Relaxed structures: amorphous SiO2/HfO2 with an oxide layer of 75% Ga and 25% B

Each slab has the added oxide between SiO2 below and HfO2 above. Learned potentials melted, quenched and relaxed it. DFT then relaxed only its middle, for up to 12 steps.

A slab (B2Ga6Hf24O108Si24), relaxed in r2SCAN:
164
Lattice="10.5 0 0 0 10.5 0 0 0 29" pbc="T T F"
O 0.8 4.905 5.44
O 2.121 7.28 5.424
O 3.674 9.359 5.729
O 4.831 1.484 5.834
O 0.813 2.128 5.785
O 10.127 7.461 5.795
O 3.021 3.514 5.901
Si 0.868 6.426 6.008
O 6.137 9.443 6.064
Si 1.425 3.586 6.189
O 0.05 10.174 6.198
Si 4.831 10.38 6.308
Si 3.241 7.932 6.396
Si 4.372 2.923 6.589
O 5.405 4.219 6.574
O 4.287 6.705 6.58
Si 9.913 8.779 6.749
O 6.742 6.724 6.817
Si 0.687 0.964 6.935
O 8.355 8.876 6.979
Si 6.857 8.357 7.061
Si 5.452 5.758 7.187
O 1.055 6.288 7.626
O 2.126 0.716 7.678
O 1.073 3.748 7.764
O 2.691 8.242 7.913
O 4.603 10.493 7.9
O 4.023 2.496 8.132
O 10.264 1.556 8.159
O 0.096 8.623 8.211
Si 3.498 0.993 8.53
Si 1.317 7.613 8.516
O 6.269 8.581 8.546
O 5.309 5.519 8.794
Si 0.381 2.865 8.918
O 9.782 3.787 9.741
O 6.754 0.326 9.944
O 1.481 2.478 10.043
O 1.392 7.09 10.005
Si 6.477 9.213 9.998
O 3.586 0.717 10.116
Si 4.869 5.411 10.323
O 4.167 3.98 10.651
O 7.806 8.533 10.671
O 7.931 2.496 10.829
O 3.74 6.471 10.756
O 5.083 9.075 10.825
Si 7.624 0.969 11.143
O 9.058 0.242 11.234
Si 9.161 3.462 11.227
Si 2.184 6.321 11.174
O 1.65 4.815 11.342
O 6.137 5.52 11.348
Si 3.968 10.169 11.306
O 0.012 8.672 11.441
Si 1.468 3.21 11.497
Si 8.99 9.165 11.635
O 2.561 9.48 11.674
O 10.462 2.979 12.1
Si 4.104 3.537 12.21
O 8.314 4.472 12.212
O 2.746 2.647 12.346
Si 1.347 8.672 12.357
O 5.701 3.158 12.459
Si 6.709 4.499 12.474
O 1.842 7.131 12.528
O 4.564 0.421 12.625
O 6.93 0.76 12.584
O 8.543 8.943 13.123
B 5.755 0.661 13.285
O 3.919 4.752 13.33
O 1.047 9.295 13.8
O 6.393 4.909 14.059
O 5.802 0.792 14.636
Si 4.835 4.538 14.669
Ga 8.263 8.881 14.85
O 6.765 7.96 15.086
B 0.649 9.065 15.074
O 4.413 3.118 15.288
O 10.061 8.132 15.287
O 8.457 2.608 15.49
O 1.258 2.45 15.573
Ga 7.201 1.336 15.651
Ga 6.754 6.328 15.693
O 4.988 5.577 15.918
Ga 10.126 6.392 15.892
O 1.141 5.477 16.027
O 8.45 5.617 16.012
O 8.297 10.322 15.977
O 1.21 9.739 16.07
Ga 10.095 2.52 16.204
Ga 2.913 2.6 16.18
O 3.212 1.241 17.496
O 6.527 1.252 17.511
O 10.115 1.197 17.64
O 3.072 3.837 17.695
O 10.042 3.81 17.734
O 6.602 6.468 17.714
O 10.07 6.417 17.849
O 6.604 3.98 17.884
O 3.142 6.377 17.869
O 3.186 9.23 17.925
O 6.562 9.245 17.922
Hf 1.424 5.273 17.996
O 10.048 9.189 18.003
Hf 1.347 10.311 17.966
Hf 8.32 5.193 18.136
Hf 4.854 5.272 18.103
Hf 4.866 10.417 18.145
Hf 8.371 10.366 18.062
Hf 3.086 2.536 19.329
Hf 10.13 2.512 19.334
Hf 6.605 2.553 19.273
O 1.403 1.377 19.418
O 8.32 1.396 19.437
Hf 3.103 7.789 19.364
Hf 6.612 7.819 19.365
Hf 10.097 7.776 19.41
O 4.856 1.385 19.519
O 8.31 6.623 19.595
O 1.346 6.665 19.558
O 4.906 6.661 19.595
O 1.353 3.902 19.726
O 4.777 3.93 19.733
O 8.395 3.893 19.781
O 1.371 9.169 19.77
O 4.865 9.2 19.824
O 8.309 9.161 19.82
O 3.1 2.773 21.451
O 6.597 2.775 21.453
O 10.098 2.769 21.455
O 3.099 8.021 21.467
O 6.597 8.022 21.467
O 10.098 8.018 21.466
O 3.099 0.047 21.654
O 6.602 0.047 21.657
O 10.1 0.042 21.659
O 3.098 5.299 21.652
O 6.604 5.299 21.657
O 10.101 5.297 21.653
Hf 1.349 4.185 21.937
Hf 4.85 4.187 21.937
Hf 8.352 4.185 21.94
Hf 1.351 9.433 21.95
Hf 4.849 9.434 21.95
Hf 8.348 9.432 21.952
Hf 3.101 1.523 23.036
Hf 6.6 1.523 23.038
Hf 10.101 1.518 23.039
Hf 3.1 6.766 23.046
Hf 6.602 6.768 23.048
Hf 10.101 6.765 23.046
O 1.353 2.813 23.408
O 4.846 2.815 23.408
O 8.346 2.812 23.41
O 1.35 8.06 23.422
O 4.848 8.06 23.422
O 8.345 8.059 23.424
O 1.35 0.375 23.469
O 4.85 0.376 23.467
O 8.35 0.374 23.472
O 1.349 5.619 23.468
O 4.85 5.62 23.466
O 8.355 5.619 23.471

A slab (B2Ga6Hf24O108Si24), relaxed in r2SCAN:
164
Lattice="10.5 0 0 0 10.5 0 0 0 29" pbc="T T F"
O 8.537 1.519 5.485
O 7.627 9.33 5.522
O 7.318 6.586 5.587
O 9.685 7.836 5.718
O 0.241 3.421 5.828
O 8.149 4.062 5.76
O 1.026 5.926 5.992
Si 9.214 2.897 6.144
O 5.529 4.662 6.132
Si 7.677 0.293 6.216
Si 8.112 7.9 6.152
Si 7.079 5.138 6.322
O 2.837 4.144 6.38
O 6.146 0.677 6.65
Si 1.261 4.443 6.629
Si 0.442 7.311 6.57
O 1.574 8.473 6.836
Si 4.309 4.074 7.058
O 4.557 2.524 7.37
O 8.451 0.153 7.634
O 9.367 2.627 7.742
O 7.882 7.853 7.773
O 7.405 5.312 7.914
Si 5.653 1.527 7.969
O 10.353 6.924 8.021
O 3.285 7.091 8.134
O 0.984 4.418 8.249
Si 2.449 8.462 8.22
Si 8.473 1.536 8.502
O 4.376 4.827 8.492
O 7.002 2.208 8.572
O 3.362 9.729 8.568
Si 7.291 6.694 8.762
O 5.745 7.101 8.91
Si 4.351 6.326 9.068
O 5.101 0.806 9.303
Si 0.18 7.48 9.504
O 1.603 8.233 9.57
O 9.027 0.953 9.883
Si 0.727 4.56 9.884
O 9.781 8.771 9.861
Si 3.918 10.412 9.913
O 8.009 6.878 10.204
O 0.262 6.081 10.319
O 10.117 3.586 10.628
O 2.145 4.252 10.625
O 3.842 6.263 10.584
O 2.783 0.75 10.693
Si 9.507 10.145 10.694
O 4.422 9.273 10.916
O 0.314 0.222 11.438
Si 3.122 5.164 11.541
Si 7.805 7.904 11.479
O 8.238 9.495 11.527
O 6.266 7.835 11.838
Si 1.82 0.489 11.965
Si 9.469 3.372 12.125
O 8.681 1.93 12.327
O 4.302 4.372 12.327
Si 4.982 8.688 12.307
O 8.308 4.442 12.456
O 2.191 5.937 12.652
O 8.583 7.255 12.756
O 2.286 9.675 12.825
O 1.975 1.759 12.943
O 4.148 7.514 13.026
O 0.094 3.44 13.293
O 0.11 8.913 13.353
O 5.266 9.819 13.389
B 1.424 8.879 13.529
Si 8.06 1.44 13.73
Ga 8.187 5.678 13.699
Si 2.911 6.851 13.788
Ga 4.988 4.915 13.869
O 6.477 1.526 14.057
Si 1.142 2.501 14.126
O 8.643 -0.001 14.241
O 6.455 5.898 14.412
O 1.931 7.939 14.425
Hf 9.078 8.415 14.476
O 3.608 5.856 14.87
O 8.564 2.395 14.993
O 0.526 1.354 15.088
O 2.009 3.499 15.072
O 9.167 6.268 15.134
O 7.154 8.554 15.144
O 5.028 3.768 15.305
Hf 5.737 10.129 15.264
Hf 6.612 2.603 15.914
Ga 6.133 7.155 15.854
O 4.63 1.143 16.04
O 4.69 8.48 15.952
Hf 9.441 0.777 16.131
O 9.869 9.145 16.185
Hf 3.286 4.276 16.293
O 7.312 0.725 16.568
O 7.781 3.995 16.911
Ga 8.834 5.504 16.903
O 7.819 7.042 17.269
O 2.545 5.626 17.531
O 5.36 6.534 17.453
O 10.122 2.11 17.718
O 5.688 2.833 17.737
O 10.319 6.463 17.703
O 2.907 2.927 17.811
Ga 4.474 8.218 17.877
O 5.417 9.954 17.886
Hf 4.341 1.302 17.988
Hf 9.4 8.306 17.991
O 9.21 10.418 18.185
O 2.763 8.177 18.628
O 2.517 0.708 18.842
B 9.49 1.24 18.769
Hf 1.434 6.385 18.888
Hf 1.283 2.675 18.966
Hf 7.088 3.473 19.097
O 8.193 5.111 19.12
Hf 6.701 6.57 19.084
Hf 7.027 10.315 19.107
O 8.186 1.645 19.258
O 7.912 8.457 19.295
Ga 1.912 9.605 19.434
O 0.745 4.547 19.486
O 0.393 8.349 19.46
O 5.654 4.802 19.626
O 5.381 8.081 19.621
O 0.085 1.162 19.708
O 5.563 1.203 19.655
O 1.514 2.964 21.244
O 6.761 2.968 21.223
O 1.512 6.468 21.247
O 6.759 6.473 21.226
O 1.513 9.97 21.245
O 6.759 9.979 21.222
O 4.232 2.971 21.427
O 9.486 2.965 21.431
O 4.23 6.472 21.424
O 9.487 6.469 21.434
O 4.23 9.972 21.425
O 9.486 9.968 21.429
Hf 0.104 1.217 21.726
Hf 5.349 1.222 21.706
Hf 0.101 4.717 21.729
Hf 5.348 4.722 21.707
Hf 0.102 8.22 21.728
Hf 5.347 8.223 21.705
Hf 2.768 2.968 22.826
Hf 8.009 2.966 22.812
Hf 2.769 6.469 22.826
Hf 8.01 6.47 22.813
Hf 2.768 9.97 22.827
Hf 8.01 9.97 22.811
O 1.473 1.221 23.203
O 3.918 1.218 23.243
O 6.717 1.226 23.183
O 9.159 1.216 23.245
O 1.472 4.719 23.203
O 3.916 4.721 23.241
O 6.716 4.724 23.18
O 9.156 4.716 23.244
O 1.473 8.221 23.203
O 3.917 8.219 23.242
O 6.717 8.229 23.176
O 9.157 8.22 23.246

A slab (B2Ga6Hf24O108Si24), relaxed in r2SCAN:
164
Lattice="10.5 0 0 0 10.5 0 0 0 29" pbc="T T F"
O 0.289 7.352 5.462
O 8.168 8.371 5.461
O 7.539 0.433 5.621
O 5.524 9.154 5.592
O 8.546 5.795 5.67
O 2.95 8.216 5.667
O 7.878 3.098 5.996
Si 9.219 7.242 5.995
Si 7.068 9.426 6.062
O 3.415 0.221 6.323
Si 4.06 9.236 6.322
O 9.895 1.526 6.389
O 10.325 4.081 6.367
Si 1.636 7.568 6.389
Si 8.265 1.59 6.498
O 1.94 2.366 6.516
Si 8.732 4.411 6.489
Si 0.412 2.685 6.932
O 2.099 6.208 7.161
Si 2.875 1.327 7.367
O 9.375 7.399 7.613
O 1.203 8.597 7.578
O 7.112 9.356 7.694
O 4.313 8.902 7.873
O 4.19 2.051 8.012
O 8.316 4.594 8.033
O 7.849 1.303 8.076
O 9.588 9.929 8.326
Si 10.303 8.498 8.376
O 1.874 0.763 8.557
O 0.317 2.795 8.561
O 5.764 4.244 8.562
O 3.12 4.274 8.587
Si 2.657 5.803 8.636
Si 8.041 10.284 8.662
Si 4.426 3.384 8.915
O 3.954 6.67 9.092
Si 7.276 4.355 9.238
Si 4.704 8.07 9.16
O 6.221 7.589 9.3
Si 0.956 1.671 9.541
O 1.497 5.938 9.776
O 0.093 8.118 9.905
O 7.587 5.635 10.168
O 7.561 10.454 10.172
O 7.573 3.198 10.346
O 10.284 0.937 10.387
O 4.414 8.997 10.423
O 4.528 3.068 10.505
Si 6.995 7.03 10.58
O 1.993 2.156 10.691
Si 0.864 7.022 10.807
O 8.099 8.143 10.931
Si 7.703 9.598 11.546
O 2.082 7.786 11.565
O 10.395 6.417 11.945
O 6.104 6.849 11.949
Si 4.611 9.537 11.912
O 3.458 0.182 11.969
Si 9.94 0.944 11.976
Si 7.622 3.045 11.975
Si 2.403 1.412 12.08
Si 4.721 3.1 12.111
O 6.206 9.805 12.211
O 8.934 2.152 12.342
O 9.039 10.12 12.341
O 6.169 2.374 12.399
O 0.921 1.024 12.72
O 3.373 2.471 12.85
O 4.775 4.551 12.777
O 7.802 4.392 12.859
O 4.15 8.453 13.04
Si 2.624 7.872 13.078
B 6.69 6.996 13.179
Ga 9.497 6.995 13.362
O 7.806 7.731 13.369
O 2.644 6.421 13.783
O 1.778 8.958 13.908
O 6.155 6.33 14.312
Hf 4.164 5.402 14.428
Ga 7.68 4.813 14.594
O 10.237 8.118 14.72
B 0.792 9.022 14.839
O 9.11 5.932 14.861
O 3.819 3.96 15.811
O 0.828 9.878 15.855
O 4.363 6.566 16.125
Ga 9.16 7.367 16.129
O 7.125 4.24 16.151
O 7.534 8.316 16.226
O 1.043 3.863 16.285
Ga 5.95 7.445 16.311
Ga 2.477 2.838 16.495
O 2.1 1.252 17.433
O 6.364 0.816 17.612
O 9.432 6.081 17.616
O 9.612 8.607 17.552
Hf 4.213 5.09 17.716
O 9.399 0.629 17.793
O 2.308 6.056 17.84
O 6.176 6.192 17.765
O 5.62 8.801 17.757
Hf 0.704 9.956 17.826
O 9.331 3.541 17.878
Hf 7.74 9.864 17.869
Hf 0.557 4.677 17.982
O 2.591 9.062 17.985
Hf 7.559 4.529 18.088
O 2.981 3.541 18.299
O 5.621 3.664 18.36
Ga 4.197 9.727 18.511
Hf 6.097 1.883 19.226
Hf 2.28 1.991 19.342
Hf 9.423 2.031 19.259
Hf 9.485 7.303 19.31
Hf 2.393 7.394 19.331
O 7.715 8.441 19.344
Hf 5.957 7.365 19.419
O 0.676 3.195 19.452
O 0.658 8.476 19.45
O 4.185 0.814 19.565
O 7.69 3.071 19.589
O 4.268 5.907 19.648
O 0.749 0.642 19.693
O 7.708 0.547 19.764
O 0.607 5.938 19.772
O 7.736 5.892 19.77
O 4.218 8.427 19.864
O 2.457 1.769 21.421
O 5.954 1.766 21.419
O 9.457 1.764 21.419
O 2.45 7.017 21.415
O 5.957 7.014 21.417
O 9.459 7.014 21.417
O 2.455 4.491 21.61
O 5.957 4.489 21.611
O 9.456 4.486 21.606
O 2.457 9.743 21.611
O 5.956 9.739 21.609
O 9.456 9.738 21.608
Hf 0.707 0.359 21.902
Hf 4.207 0.359 21.903
Hf 7.707 0.356 21.901
Hf 0.705 5.608 21.899
Hf 4.206 5.606 21.898
Hf 7.708 5.606 21.899
Hf 2.456 3.023 23.003
Hf 5.956 3.021 23.002
Hf 9.456 3.022 23.001
Hf 2.455 8.271 22.999
Hf 5.956 8.271 22.999
Hf 9.456 8.271 23
O 0.706 1.731 23.374
O 4.207 1.732 23.376
O 7.706 1.73 23.371
O 0.704 4.173 23.428
O 4.205 4.173 23.428
O 7.708 4.172 23.429
O 0.706 6.98 23.373
O 4.202 6.981 23.366
O 7.708 6.98 23.369
O 0.705 9.422 23.429
O 4.207 9.421 23.428
O 7.705 9.421 23.428

A slab (B2Ga6Hf24O108Si24), relaxed in r2SCAN:
164
Lattice="10.5 0 0 0 10.5 0 0 0 29" pbc="T T F"
O 8.62 4.161 5.421
O 5.714 4.137 5.613
O 0.747 5.16 5.579
O 2.702 7.331 5.706
O 5.277 7.773 5.893
O 3.892 2.138 6.041
O 7.341 6.293 6.03
Si 7.195 4.681 6.091
Si 10.064 4.243 6.24
O 3.81 9.864 6.218
O 3.202 4.806 6.329
Si 2.022 5.938 6.295
Si 4.367 3.67 6.463
Si 3.845 8.242 6.46
O 0.061 2.708 6.59
Si 6.628 7.547 6.746
O 7.486 8.92 6.679
O 9.301 0.423 6.859
Si 3.911 0.792 6.999
Si 8.727 9.537 7.51
O 7.202 4.192 7.629
O 9.757 8.275 7.592
Si 9.943 1.676 7.714
O 9.688 4.899 7.692
O 1.394 6.51 7.678
O 2.667 0.768 8.009
O 5.21 1.019 7.995
O 4.679 3.568 8.053
O 3.847 7.892 8.064
O 6.277 7.185 8.313
Si 0.535 7.675 8.399
Si 8.517 4.153 8.549
O 1.433 8.998 8.642
O 8.979 2.593 8.665
O 0.371 0.977 8.845
Si 1.675 0.043 9.046
Si 5.148 2.332 8.981
O 8.257 10.079 8.96
Si 4.896 7.31 9.171
O 6.501 2.755 9.787
O 10.415 7.035 9.752
O 8.513 5.013 9.917
O 4.298 5.975 9.905
O 4.192 2.016 10.218
O 5.076 8.411 10.371
O 2.283 0.165 10.532
Si 8.096 10.459 10.517
Si 9.709 5.878 10.631
O 1.764 2.716 10.707
O 6.519 0.327 10.864
O 8.575 1.491 10.953
Si 2.879 1.602 10.984
Si 6.987 1.916 11.093
O 0.344 4.856 11.109
Si 4.075 5.701 11.529
O 8.751 9.468 11.593
Si 1.434 3.902 11.771
O 2.85 4.718 11.934
O 8.975 6.568 11.899
Si 4.838 8.35 11.994
O 5.498 5.188 12.122
O 3.734 7.156 12.199
O 6.578 2.501 12.516
O 3.211 1.542 12.58
O 4.239 9.684 12.685
O 6.2 7.956 12.763
Ga 6.665 6.231 12.97
O 0.858 3.12 13.071
Si 9.215 9.795 13.134
O 0.232 10.365 13.104
Si 9.328 6.755 13.507
Si 3.827 0.42 13.61
Ga 1 1.408 13.608
O 0.273 6.139 13.811
O 9.23 8.347 13.872
O 8.299 0.381 13.987
Ga 6.874 1.566 14.011
O 8.005 5.992 14.14
O 5.115 0.882 14.545
O 2.511 0.28 14.558
O 4.901 4.235 14.924
O 2.614 3.49 15.068
B 3.591 4.432 15.208
Ga 1.391 6.314 15.246
O 0.185 1.484 15.327
O 7.373 2.609 15.506
O 1.462 8.079 15.509
O 3.179 5.667 15.808
Hf 1.259 9.891 16.048
Ga 6.137 3.84 16.189
O 0.454 5.101 16.327
Hf 8.895 1.192 16.444
Hf 1.184 3.061 16.386
O 7.226 0.115 16.471
Hf 5.423 0.585 16.738
O 9.877 9.882 16.873
O 1.965 1.222 17.157
O 4.768 9.342 17.188
O 5.229 2.669 17.334
O 9.717 2.98 17.317
O 5.891 5.344 17.351
O 8.245 5.706 17.742
O 2.354 3.847 17.809
B 6.965 6.186 17.788
O 1.995 9.291 17.813
Hf 3.668 5.552 17.991
Hf 10.219 5.724 18.091
O 6.67 7.414 18.252
O 1.81 6.271 18.351
O 8.811 0.92 18.542
O 10.236 7.611 18.733
O 5.701 0.603 18.797
Hf 9.169 9.364 18.869
Hf 2.076 0.525 19.037
O 3.964 7.267 18.991
Hf 5.447 8.867 19.007
Hf 5.451 2.464 19.347
Hf 9.267 2.706 19.306
Hf 2.001 8.011 19.293
O 0.739 1.99 19.512
Ga 2.206 3.262 19.534
O 7.314 3.324 19.489
O 3.48 1.855 19.582
O 3.891 4.439 19.712
O 0.024 4.498 19.657
O 7.376 9.442 19.764
O 3.532 9.633 19.812
O 0.45 9.807 19.8
O 2.035 3.173 21.406
O 5.533 3.178 21.403
O 9.042 3.172 21.405
O 2.038 8.422 21.413
O 5.537 8.426 21.411
O 9.046 8.421 21.414
O 2.034 0.45 21.608
O 9.038 0.448 21.607
O 5.535 0.452 21.603
O 2.036 5.7 21.606
O 5.538 5.704 21.598
O 9.038 5.701 21.603
Hf 0.287 4.588 21.891
Hf 3.787 4.59 21.887
Hf 7.287 4.591 21.886
Hf 0.287 9.836 21.899
Hf 3.784 9.838 21.896
Hf 7.285 9.839 21.895
Hf 2.035 1.927 22.993
Hf 5.534 1.928 22.987
Hf 9.036 1.925 22.991
Hf 2.038 7.173 22.998
Hf 5.539 7.174 22.993
Hf 9.04 7.172 22.997
O 0.284 0.779 23.422
O 3.786 0.782 23.418
O 7.284 0.781 23.416
O 0.285 3.221 23.367
O 3.784 3.223 23.362
O 7.284 3.221 23.357
O 0.287 6.026 23.419
O 3.791 6.027 23.415
O 7.288 6.028 23.414
O 0.29 8.468 23.376
O 3.786 8.47 23.369
O 7.289 8.47 23.367

A slab (B2Ga6Hf24O108Si24), relaxed in r2SCAN:
164
Lattice="10.5 0 0 0 10.5 0 0 0 28" pbc="T T F"
O 6.755 5.609 5.035
O 3.919 6.022 5.025
O 9.316 6.219 5.042
O 10.026 8.776 5.041
O 8.464 3.611 5.209
O 1.366 6.71 5.207
O 8.96 0.891 5.424
Si 8.218 5.173 5.608
Si 10.4 7.28 5.609
O 2.693 2.35 5.722
Si 5.292 5.45 5.708
O 5.055 3.831 5.776
O 0.951 0.298 5.889
Si 9.948 10.167 5.891
Si 8.991 2.382 6.128
Si 2.692 6.386 6.059
O 4.995 1.237 6.416
Si 4.161 2.634 6.394
O 0.071 2.704 6.401
Si 1.38 1.749 6.487
O 3.12 7.67 6.953
O 5.299 9.043 7.027
O 5.401 6.365 7.075
O 2.547 5.173 7.152
O 8.339 5.241 7.227
O 10.437 7.407 7.24
O 9.418 9.768 7.39
Si 5.199 0.071 7.542
O 8.08 2.36 7.482
Si 4.609 7.704 7.61
O 3.86 3.095 7.916
O 1.715 1.569 8.051
O 6.625 0.3 8.25
Si 9.597 8.398 8.24
O 3.906 0.121 8.521
Si 3.162 4.442 8.48
O 8.208 7.57 8.509
Si 8.342 5.941 8.668
Si 7.536 1.545 8.76
Si 2.622 0.791 9.139
O 4.62 7.913 9.196
O 3.966 5.481 9.339
O 1.928 3.945 9.435
O 6.953 5.582 9.504
O 10.498 8.553 9.586
O 8.821 1.129 9.655
O 9.591 5.661 9.656
O 6.627 2.475 9.755
O 1.861 10.115 9.891
O 3.259 1.757 10.242
Si 3.854 6.875 10.165
O 2.378 7.477 10.427
Si 1.328 8.739 10.527
Si 1.406 3.7 10.95
O 0.178 2.556 11.028
Si 6.357 5.804 11
Si 9.407 1.505 11.118
Si 6.553 2.788 11.342
Si 9.932 5.848 11.28
O 4.875 6.474 11.33
O 0.882 5.119 11.484
O 6.293 4.338 11.687
O 7.276 6.903 11.732
Si 3.587 2.034 11.78
O 10.026 7.367 11.811
O 9.71 0.157 11.902
O 8.093 2.312 11.92
O 5.213 2.091 11.984
O 2.642 3.345 11.993
O 8.89 4.9 12.055
O 1.456 9.149 12.175
O 2.991 0.857 12.7
B 7.024 7.46 12.943
Hf 9.615 9.004 13.095
Si 2.593 9.882 13.165
O 7.719 8.557 13.283
Ga 8.994 3.674 13.359
O 3.881 9.013 13.519
O 6.095 6.888 13.819
O 0.156 2.477 14.103
O 7.577 3.731 14.434
O 10.346 4.667 14.351
O 0.107 7.656 14.493
B 0.755 3.646 14.638
O 1.735 10.018 14.59
O 9.442 10.256 14.655
Ga 0.253 0.867 15.029
Hf 6.399 5.134 15.063
Hf 4.842 8.17 15.105
O 4.626 4.214 15.155
O 2.967 6.99 15.192
O 1.898 3.818 15.287
Ga 10.01 6.153 15.349
Ga 1.598 8.22 15.372
O 8.235 6.418 15.586
O 6.472 9.031 15.982
Ga 4.547 2.706 16.3
O 5.492 6.685 16.328
O 3.456 1.315 16.367
Hf 2.816 5.324 16.367
O 3.783 9.062 16.632
O 6.247 1.957 16.655
O 0.782 5.756 16.725
O 0.651 1.28 16.761
O 1.036 8.848 16.978
O 6.717 4.788 17.073
Hf 7.005 0.061 17.212
Hf 7.395 7.348 17.187
Hf 2.366 0.022 17.294
O 3.849 3.997 17.549
O 8.472 9.081 17.63
Ga 7.389 3.098 17.714
O 9.16 3.673 17.869
O 8.338 1.326 18.064
O 3.572 6.546 18.109
O 8.992 6.699 18.248
Hf 10.222 1.845 18.497
Hf 5.178 5.178 18.516
Hf 10.245 8.533 18.532
Hf 10.357 5.201 18.551
Hf 4.375 8.5 18.593
O 5.961 9.921 18.679
O 6.148 7.018 18.902
O 3.196 10.005 18.95
O 0.899 3.444 19.007
O 0.566 10.441 18.966
O 6.23 3.491 19.103
O 0.868 6.94 19.098
O 4.897 1.641 20.664
O 10.147 1.646 20.662
O 4.901 5.142 20.664
O 10.15 5.147 20.663
O 4.903 8.647 20.667
O 10.154 8.639 20.665
O 2.172 1.641 20.858
O 7.422 1.642 20.861
O 2.176 5.142 20.86
O 7.426 5.143 20.858
O 2.181 8.641 20.858
O 7.428 8.64 20.86
Hf 1.058 3.392 21.145
Hf 6.308 3.392 21.148
Hf 1.06 6.892 21.148
Hf 6.312 6.891 21.149
Hf 1.061 10.389 21.145
Hf 6.309 10.39 21.149
Hf 3.643 1.64 22.247
Hf 8.893 1.642 22.246
Hf 3.643 5.139 22.248
Hf 8.895 5.142 22.248
Hf 3.647 8.64 22.25
Hf 8.897 8.64 22.248
O 4.935 3.391 22.617
O 10.185 3.394 22.614
O 4.938 6.889 22.618
O 10.189 6.891 22.62
O 4.938 10.392 22.622
O 10.187 10.393 22.613
O 2.494 3.389 22.674
O 7.745 3.393 22.675
O 2.497 6.891 22.678
O 7.748 6.891 22.677
O 2.496 10.389 22.674
O 7.747 10.39 22.675

A slab (B2Ga6Hf24O108Si24), relaxed in r2SCAN:
164
Lattice="10.5 0 0 0 10.5 0 0 0 29" pbc="T T F"
O 10.116 6.56 5.546
O 10.09 9.16 5.477
O 9.346 1.275 5.561
O 9.196 4.045 5.692
O 2.081 8.043 5.786
Si 0.441 7.893 6.058
O 7.469 5.895 6.227
Si 9.087 5.543 6.338
O 7.614 9.796 6.349
Si 9.2 10.285 6.253
O 4.703 9.292 6.377
O 5.853 1.203 6.543
Si 9.341 2.633 6.481
O 4.55 5.86 6.533
Si 3.198 8.731 6.858
Si 6.062 10.117 6.888
O 5.995 3.833 7.004
Si 6.083 5.442 7
O 0.166 2.857 7.384
Si 6.465 2.39 7.486
O 8.076 2.392 7.461
O 2.293 9.936 7.453
Si 3.392 6.002 7.734
O 0.282 7.858 7.7
O 10.027 10.475 7.658
O 1.754 5.787 7.801
O 9.614 5.577 7.914
O 3.493 7.612 8.011
O 6.267 6.156 8.443
Si 1.002 10.329 8.352
Si 0.398 6.431 8.51
O 6.15 9.936 8.505
O 3.85 4.76 8.704
O 1.461 1.271 8.933
Si 0.568 2.601 8.926
O 6.029 2.026 9.004
O 1.49 3.779 9.55
Si 6.514 0.538 9.627
O 0.991 9.435 9.704
O 8.115 0.46 9.853
O 9.834 2.451 9.905
Si 2.819 4.54 10.04
O 0.043 6.584 10.042
Si 6.369 6.232 10.063
O 6.442 7.816 10.462
O 7.537 5.127 10.551
Si 9.097 1.325 10.786
O 2.319 5.935 10.818
O 5.094 5.779 10.943
O 5.882 10.441 10.985
O 3.617 3.724 11.188
Si 0.946 9.737 11.297
Si 0.957 6.664 11.374
Si 5.659 8.882 11.443
O 10.179 0.309 11.487
O 8.06 2.394 11.513
O 4.049 8.783 11.608
Si 7.538 3.921 11.655
O 0.885 8.196 11.897
Si 4.699 4.616 12.02
O 2.258 10.316 12.043
O 6.062 3.768 12.278
B 3.432 9.707 12.493
O 0.25 5.809 12.566
O 8.572 4.368 12.891
O 8.382 7.047 12.938
O 6.328 8.643 12.909
O 4.117 5.234 13.36
Si 9.351 5.8 13.359
O 4.009 9.973 13.669
O 8.504 1.053 13.763
Si 7.234 7.747 13.861
Ga 8.616 2.778 14.187
O 6.426 6.543 14.68
O 9.32 5.739 14.94
Ga 4.491 6.107 14.851
O 7.799 8.789 15.005
Ga 7.656 0.215 15.059
O 10.143 3.074 15.054
O 5.956 0.837 15.338
O 7.271 3.413 15.312
O 3.852 7.817 15.33
O 2.584 0.415 15.665
Hf 4.333 10.008 15.667
O 4.219 3.157 15.916
Hf 7.656 5.354 16.09
O 3.324 5.631 16.262
Hf 5.875 2.55 16.627
B 1.915 0.966 16.653
O 1.721 2.347 16.699
Si 3.224 7.312 16.808
O 8.277 0.143 16.855
Hf 10.427 3.359 16.906
Ga 7.629 8.741 16.978
O 5.995 4.973 17.088
O 5.831 9.044 17.052
O 8.136 6.928 17.289
Hf 3.067 3.757 17.402
O 8.757 4.324 17.423
O 1.668 7.275 17.417
O 3.305 9.005 17.372
O 4.715 0.906 17.499
O 1.21 4.681 17.599
O 1.322 0.311 17.714
O 4.449 6.995 17.886
O 4.848 3.362 18.481
O 7.285 2.239 18.555
O 9.923 2.273 18.715
O 8.349 8.975 18.721
Hf 1.592 8.977 18.769
Hf 8.343 0.496 18.901
Hf 5.255 5.521 18.928
Hf 4.896 8.784 18.875
O 2.626 2.344 19.145
Ga 8.426 3.686 19.15
Hf 1.337 6.055 19.137
Ga 1.028 1.404 19.349
Hf 4.5 1.513 19.309
Hf 8.46 7.089 19.318
O 0.014 7.629 19.288
O 3.19 5.07 19.428
O 6.346 7.366 19.414
O 6.359 10.351 19.626
O 7.047 4.869 19.683
O 9.951 5.042 19.68
O 2.833 7.79 19.677
O 3.327 10.267 19.667
O 10.34 10.376 19.677
O 1.394 0.997 21.292
O 4.905 0.992 21.297
O 8.405 0.997 21.294
O 1.389 6.245 21.289
O 4.904 6.242 21.291
O 8.393 6.247 21.292
O 1.394 3.721 21.483
O 4.897 3.716 21.481
O 8.395 3.72 21.485
O 1.399 8.972 21.479
O 4.902 8.969 21.484
O 8.4 8.97 21.489
Hf 3.146 4.835 21.77
Hf 6.646 4.839 21.775
Hf 10.143 4.84 21.773
Hf 3.15 10.088 21.776
Hf 6.653 10.087 21.778
Hf 10.15 10.092 21.776
Hf 1.395 2.255 22.874
Hf 4.898 2.254 22.876
Hf 8.397 2.254 22.875
Hf 1.396 7.505 22.869
Hf 4.899 7.502 22.873
Hf 8.399 7.502 22.877
O 3.147 0.963 23.243
O 6.654 0.964 23.247
O 10.15 0.963 23.25
O 3.147 6.212 23.235
O 6.648 6.212 23.249
O 10.144 6.213 23.245
O 3.146 3.404 23.301
O 6.643 3.405 23.304
O 10.145 3.406 23.302
O 3.147 8.652 23.301
O 6.647 8.654 23.306
O 10.153 8.655 23.302
